Relaxed surfaces of CaAuCoSnPt4 (Pmmn)

Miller indices refer to the conventional cell with roughly a = 4.7 Å, b = 5.8 Å, c = 9.8 Å. A slab's termination, or an adsorbate's site, needn't be the most stable one. Unless it was free, the lattice is the bulk crystal's, which may come from another functional.

A (001) slab (4 Au, 4 Ca, 4 Co, 16 Pt and 4 Sn atoms), relaxed in RPBE:
32
Lattice="4.734 0 0 0 5.8569 0 0 0 33.6886" pbc="T T F"
Ca 1.183 1.464 7.435
Au 1.183 4.393 7.802
Pt 3.55 3.03 8.532
Pt 3.55 5.755 8.532
Pt 1.183 2.934 10.34
Pt 1.183 5.852 10.34
Sn 3.55 1.464 10.771
Co 3.55 4.393 10.854
Co 1.183 1.464 12.657
Sn 1.183 4.393 12.679
Pt 3.55 0.034 13.166
Pt 3.55 2.894 13.166
Pt 1.183 0.083 14.94
Pt 1.183 2.845 14.94
Au 3.55 1.464 15.77
Ca 3.55 4.393 15.972
Ca 1.183 1.464 17.716
Au 1.183 4.393 17.918
Pt 3.55 3.012 18.749
Pt 3.55 5.773 18.749
Pt 1.183 2.963 20.523
Pt 1.183 5.823 20.523
Sn 3.55 1.464 21.01
Co 3.55 4.393 21.032
Co 1.183 1.464 22.835
Sn 1.183 4.393 22.918
Pt 3.55 0.005 23.349
Pt 3.55 2.923 23.349
Pt 1.183 0.102 25.157
Pt 1.183 2.827 25.157
Au 3.55 1.464 25.887
Ca 3.55 4.393 26.253

A (001) slab with H added as an adsorbate (8 Au, 8 Ca, 8 Co, 1 H, 32 Pt and 8 Sn atoms, net moment 0.1 μB), relaxed in RPBE with the first 48 atoms held:
65
Lattice="4.734 5.8569 0 -4.734 5.8569 0 0 0 33.6886" pbc="T T F"
Ca 1.183 1.464 6.185
Ca 1.183 7.321 6.185
Au -3.55 4.393 6.552
Au 1.183 4.393 6.552
Pt -1.183 3.03 7.282
Pt -1.183 5.755 7.282
Pt 3.55 5.755 7.282
Pt -1.183 8.887 7.282
Pt 1.183 2.934 9.09
Pt -3.55 5.852 9.09
Pt 1.183 5.852 9.09
Pt 1.183 8.79 9.09
Sn -1.183 1.464 9.521
Sn -1.183 7.321 9.521
Co -1.183 4.393 9.604
Co 3.55 4.393 9.604
Co 1.183 1.464 11.407
Sn -3.55 4.393 11.429
Sn 1.183 4.393 11.429
Co 1.183 7.321 11.407
Pt -1.183 2.894 11.916
Pt -1.183 5.891 11.916
Pt 3.55 5.891 11.916
Pt -1.183 8.751 11.916
Pt 1.183 2.845 13.69
Pt -3.55 5.94 13.69
Pt 1.183 5.94 13.69
Pt 1.183 8.702 13.69
Au -1.183 1.464 14.52
Au -1.183 7.321 14.52
Ca -1.183 4.393 14.722
Ca 3.55 4.393 14.722
Ca 1.183 1.464 16.466
Ca 1.183 7.321 16.466
Au -3.55 4.393 16.668
Au 1.183 4.393 16.668
Pt -1.183 3.012 17.499
Pt -1.183 5.773 17.499
Pt 3.55 5.773 17.499
Pt -1.183 8.869 17.499
Pt 1.183 2.963 19.273
Pt -3.55 5.823 19.273
Pt 1.183 5.823 19.273
Pt 1.183 8.82 19.273
Sn -1.183 1.464 19.76
Co -1.183 4.393 19.782
Co 3.55 4.393 19.782
Sn -1.183 7.321 19.76
Co 1.183 1.508 21.586
Co 1.183 7.277 21.586
Sn -3.55 4.393 21.664
Sn 1.183 4.393 21.682
Pt -1.183 2.923 22.104
Pt -1.183 5.862 22.104
Pt 3.55 5.862 22.104
Pt -1.184 8.78 22.104
Pt -3.55 6.01 23.882
Pt 1.183 8.632 23.882
Pt 1.183 2.854 24.001
Pt 1.183 5.931 24.001
Au -1.183 1.464 24.666
Au -1.183 7.321 24.666
H 1.183 4.393 24.941
Ca -1.299 4.393 25.017
Ca -1.068 10.249 25.017

A (001) slab (8 Au, 8 Ca, 8 Co, 32 Pt and 8 Sn atoms), relaxed in RPBE with the first 48 atoms held:
64
Lattice="4.734 5.8569 0 -4.734 5.8569 0 0 0 33.6886" pbc="T T F"
Ca 1.183 1.464 6.185
Ca 1.183 7.321 6.185
Au -3.55 4.393 6.552
Au 1.183 4.393 6.552
Pt -1.183 3.03 7.282
Pt -1.183 5.755 7.282
Pt 3.55 5.755 7.282
Pt -1.183 8.887 7.282
Pt 1.183 2.934 9.09
Pt -3.55 5.852 9.09
Pt 1.183 5.852 9.09
Pt 1.183 8.79 9.09
Sn -1.183 1.464 9.521
Sn -1.183 7.321 9.521
Co -1.183 4.393 9.604
Co 3.55 4.393 9.604
Co 1.183 1.464 11.407
Sn -3.55 4.393 11.429
Sn 1.183 4.393 11.429
Co 1.183 7.321 11.407
Pt -1.183 2.894 11.916
Pt -1.183 5.891 11.916
Pt 3.55 5.891 11.916
Pt -1.183 8.751 11.916
Pt 1.183 2.845 13.69
Pt -3.55 5.94 13.69
Pt 1.183 5.94 13.69
Pt 1.183 8.702 13.69
Au -1.183 1.464 14.52
Au -1.183 7.321 14.52
Ca -1.183 4.393 14.722
Ca 3.55 4.393 14.722
Ca 1.183 1.464 16.466
Ca 1.183 7.321 16.466
Au -3.55 4.393 16.668
Au 1.183 4.393 16.668
Pt -1.183 3.012 17.499
Pt -1.183 5.773 17.499
Pt 3.55 5.773 17.499
Pt -1.183 8.869 17.499
Pt 1.183 2.963 19.273
Pt -3.55 5.823 19.273
Pt 1.183 5.823 19.273
Pt 1.183 8.82 19.273
Sn -1.183 1.464 19.76
Co -1.183 4.393 19.782
Co 3.55 4.393 19.782
Sn -1.183 7.321 19.76
Co 1.183 1.471 21.585
Co 1.183 7.314 21.585
Sn -3.55 4.393 21.67
Sn 1.183 4.393 21.668
Pt -1.185 2.924 22.099
Pt -1.185 5.862 22.099
Pt 3.552 5.862 22.099
Pt -1.182 8.781 22.099
Pt 1.183 2.839 23.914
Pt 1.183 5.946 23.914
Pt -3.55 5.966 23.905
Pt 1.183 8.676 23.905
Au -1.183 1.464 24.637
Au -1.183 7.321 24.637
Ca -1.19 4.393 25.013
Ca -1.177 10.249 25.013

A (001) slab with OH added as an adsorbate (8 Au, 8 Ca, 8 Co, 1 H, 1 O, 32 Pt and 8 Sn atoms, net moment 0.2 μB), relaxed in RPBE with the first 48 atoms held:
66
Lattice="4.734 5.8569 0 -4.734 5.8569 0 0 0 33.6886" pbc="T T F"
Ca 1.183 1.464 6.185
Ca 1.183 7.321 6.185
Au -3.55 4.393 6.552
Au 1.183 4.393 6.552
Pt -1.183 3.03 7.282
Pt -1.183 5.755 7.282
Pt 3.55 5.755 7.282
Pt -1.183 8.887 7.282
Pt 1.183 2.934 9.09
Pt -3.55 5.852 9.09
Pt 1.183 5.852 9.09
Pt 1.183 8.79 9.09
Sn -1.183 1.464 9.521
Sn -1.183 7.321 9.521
Co -1.183 4.393 9.604
Co 3.55 4.393 9.604
Co 1.183 1.464 11.407
Sn -3.55 4.393 11.429
Sn 1.183 4.393 11.429
Co 1.183 7.321 11.407
Pt -1.183 2.894 11.916
Pt -1.183 5.891 11.916
Pt 3.55 5.891 11.916
Pt -1.183 8.751 11.916
Pt 1.183 2.845 13.69
Pt -3.55 5.94 13.69
Pt 1.183 5.94 13.69
Pt 1.183 8.702 13.69
Au -1.183 1.464 14.52
Au -1.183 7.321 14.52
Ca -1.183 4.393 14.722
Ca 3.55 4.393 14.722
Ca 1.183 1.464 16.466
Ca 1.183 7.321 16.466
Au -3.55 4.393 16.668
Au 1.183 4.393 16.668
Pt -1.183 3.012 17.499
Pt -1.183 5.773 17.499
Pt 3.55 5.773 17.499
Pt -1.183 8.869 17.499
Pt 1.183 2.963 19.273
Pt -3.55 5.823 19.273
Pt 1.183 5.823 19.273
Pt 1.183 8.82 19.273
Sn -1.183 1.464 19.76
Co -1.183 4.393 19.782
Co 3.55 4.393 19.782
Sn -1.183 7.321 19.76
Co 1.289 7.197 21.558
Co -3.443 7.443 21.577
Sn -3.44 4.401 21.658
Sn 1.303 4.396 21.687
Pt -1.061 2.937 22.089
Pt -1.059 5.853 22.096
Pt 3.681 5.86 22.1
Pt -1.049 8.787 22.094
Pt -3.402 6.14 23.772
Pt 1.334 8.52 23.764
Pt 1.337 2.997 24.022
Pt 1.336 5.808 24.023
Au -1.036 1.482 24.589
Au -1.026 7.331 24.588
Ca -1.465 4.401 25.335
Ca -0.599 10.257 25.329
O -3.4 4.663 26.58
H -3.402 5.443 27.16
